Relaxed structures from a DFT study of one Pb atom on free-standing graphene with a divacancy

They can include metastable forms and reference structures, such as a clean host or a free molecule. Learned potentials proposed many of the starting structures, and made any amorphous part.

A slab (C70Pb), relaxed in r2SCAN+rVV10:
71
Lattice="14.7285 0 0 -7.3642 12.7552 0 0 0 14" pbc="T T F"
C 1.689 1.495 5.916
C 0.448 2.212 5.917
C 2.962 2.324 5.937
C 0.529 3.728 5.937
C 2.995 3.78 5.911
C 1.773 4.485 5.911
C 4.236 4.562 5.93
C 1.831 5.951 5.93
C 4.285 6.02 5.92
C 3.069 6.722 5.92
C 5.519 6.789 5.931
C 3.118 8.176 5.932
C 5.577 8.256 5.92
C 4.359 8.959 5.921
C 6.821 9.027 5.934
C 4.404 10.423 5.935
C 6.908 10.536 5.915
C 8.229 11.213 5.942
C 5.668 11.252 5.916
C 5.594 12.735 5.947
C 11.624 0.441 6.034
C 4.231 1.701 6.011
C 5.452 2.45 6.014
C 5.466 3.879 5.975
C 7.914 3.918 6.049
C -0.645 4.516 6.012
C 6.694 4.624 5.997
C -0.607 5.948 6.011
C 6.725 6.058 5.97
C 9.17 6.055 6.044
C 0.624 6.674 5.972
C 7.954 6.783 5.995
C 0.655 8.111 5.993
C 7.992 8.221 5.977
C -0.566 8.815 6.04
C 1.882 8.855 5.969
C 9.24 8.876 6.022
C -5.433 10.289 6.024
C 1.895 10.282 5.995
C 0.657 10.97 6.043
C 3.122 11.033 5.981
C 3.065 12.442 6.03
C 4.273 0.283 6.091
C 6.733 0.336 6.074
C 9.181 0.373 6.065
C 13.838 1.456 6.061
C 6.691 1.758 6.056
C 9.125 1.792 6.086
C 11.525 1.832 6.11
C 12.772 2.433 6.13
C 7.903 2.491 6.068
C 10.325 2.525 6.111
C -1.893 3.843 6.095
C 10.361 3.928 6.109
C 9.141 4.639 6.072
C 11.618 4.585 6.099
C -3.078 6 6.072
C -1.826 6.675 6.051
C 10.427 6.727 6.059
C -4.269 8.139 6.055
C -1.797 8.091 6.057
C -3.013 8.8 6.072
C -2.978 10.206 6.096
C -0.555 10.237 6.063
C -4.178 10.899 6.097
C -1.781 10.938 6.097
C -4.282 12.279 6.123
C -1.84 12.356 6.094
C 0.61 12.395 6.063
C -5.661 12.713 6.058
Pb 0.512 0.885 8.089

A slab (C70Pb), relaxed in r2SCAN+rVV10:
71
Lattice="14.7285 0 0 -7.3642 12.7552 0 0 0 14" pbc="T T F"
C 4.295 6.023 6.025
C 3.067 6.732 6.026
C 3.074 3.905 6.081
C 5.529 3.894 6.104
C 1.843 4.616 6.081
C 4.3 4.606 6.052
C 6.76 4.6 6.126
C 1.837 6.028 6.052
C 6.756 6.018 6.104
C 0.605 6.737 6.105
C 5.524 6.727 6.052
C 3.061 8.149 6.052
C 5.519 8.139 6.08
C 0.602 8.155 6.127
C 1.832 8.861 6.104
C 4.287 8.85 6.08
C 4.301 1.776 6.225
C 6.758 1.771 6.224
C 3.084 2.492 6.183
C 5.532 2.482 6.173
C 7.987 2.475 6.245
C 0.614 3.919 6.183
C 7.984 3.893 6.206
C -0.615 4.615 6.225
C 9.214 4.599 6.245
C -0.619 6.033 6.173
C 9.209 6.016 6.224
C -1.847 6.74 6.224
C 7.98 6.722 6.172
C 7.976 8.141 6.224
C -1.853 8.156 6.245
C 6.748 8.837 6.182
C -0.623 8.863 6.207
C -0.626 10.28 6.246
C 1.829 10.274 6.173
C 4.277 10.263 6.183
C 0.603 10.984 6.225
C 3.06 10.979 6.225
C 4.29 0.362 6.332
C 6.75 0.355 6.259
C 9.208 0.352 6.303
C 1.858 1.794 6.339
C 9.213 1.765 6.319
C 0.622 2.508 6.339
C -1.834 3.898 6.332
C 10.442 3.893 6.319
C 11.663 4.604 6.303
C -3.07 6.024 6.258
C 10.431 6.731 6.258
C -4.302 8.152 6.302
C -3.081 8.863 6.319
C 9.195 8.857 6.331
C 6.739 10.248 6.338
C -1.852 10.991 6.319
C 5.503 10.961 6.339
C -1.847 12.404 6.303
C 0.611 12.401 6.259
C 3.071 12.393 6.332
C 10.451 2.469 6.38
C -3.089 10.286 6.38
C 11.674 0.334 6.484
C 11.669 1.766 6.489
C 12.911 2.477 6.484
C -5.55 10.279 6.483
C -4.308 10.99 6.488
C -4.313 12.421 6.483
C 1.876 0.419 6.577
C -0.577 1.836 6.578
C 7.939 10.919 6.577
C 5.484 12.336 6.578
Pb 14.726 0 7.975

A slab (C70Pb), relaxed in r2SCAN+rVV10:
71
Lattice="14.7285 0 0 -7.3642 12.7552 0 0 0 14" pbc="T T F"
Pb 7.362 12.753 6.025
C 1.878 0.42 7.42
C -0.577 1.838 7.416
C 7.938 10.918 7.422
C 5.484 12.335 7.424
C 11.674 0.334 7.52
C 11.669 1.765 7.514
C 12.911 2.477 7.513
C -5.55 10.279 7.518
C -4.308 10.99 7.515
C -4.313 12.422 7.518
C 10.451 2.469 7.624
C -3.09 10.287 7.625
C 4.291 0.363 7.672
C 9.208 0.352 7.706
C 1.859 1.795 7.655
C 9.213 1.765 7.689
C 0.623 2.509 7.653
C -1.833 3.899 7.663
C 10.442 3.893 7.683
C 11.663 4.604 7.695
C -3.07 6.025 7.74
C 10.431 6.731 7.742
C -4.302 8.152 7.698
C -3.081 8.863 7.684
C 9.195 8.857 7.669
C 6.738 10.247 7.661
C -1.852 10.991 7.689
C 5.503 10.96 7.662
C -1.847 12.404 7.705
C 3.071 12.393 7.675
C 6.75 0.355 7.751
C 4.301 1.777 7.777
C 6.758 1.772 7.784
C 3.085 2.493 7.813
C 5.532 2.482 7.831
C 7.988 2.475 7.763
C 0.614 3.919 7.809
C 7.985 3.893 7.799
C -0.614 4.615 7.768
C 9.214 4.599 7.758
C -0.619 6.033 7.823
C 9.209 6.016 7.777
C -1.847 6.74 7.774
C 7.981 6.722 7.828
C 7.976 8.141 7.776
C -1.853 8.156 7.757
C 6.748 8.837 7.817
C -0.623 8.863 7.799
C -0.626 10.281 7.763
C 1.829 10.274 7.834
C 4.277 10.263 7.82
C 0.603 10.984 7.785
C 3.06 10.979 7.781
C 0.611 12.401 7.752
C 3.074 3.906 7.915
C 5.53 3.894 7.899
C 1.843 4.617 7.913
C 4.3 4.606 7.947
C 6.76 4.6 7.878
C 1.837 6.029 7.945
C 6.756 6.019 7.898
C 0.605 6.737 7.894
C 5.525 6.727 7.949
C 5.519 8.139 7.92
C 0.602 8.156 7.877
C 1.832 8.862 7.9
C 4.287 8.85 7.921
C 4.295 6.023 7.975
C 3.067 6.732 7.974
C 3.061 8.149 7.95
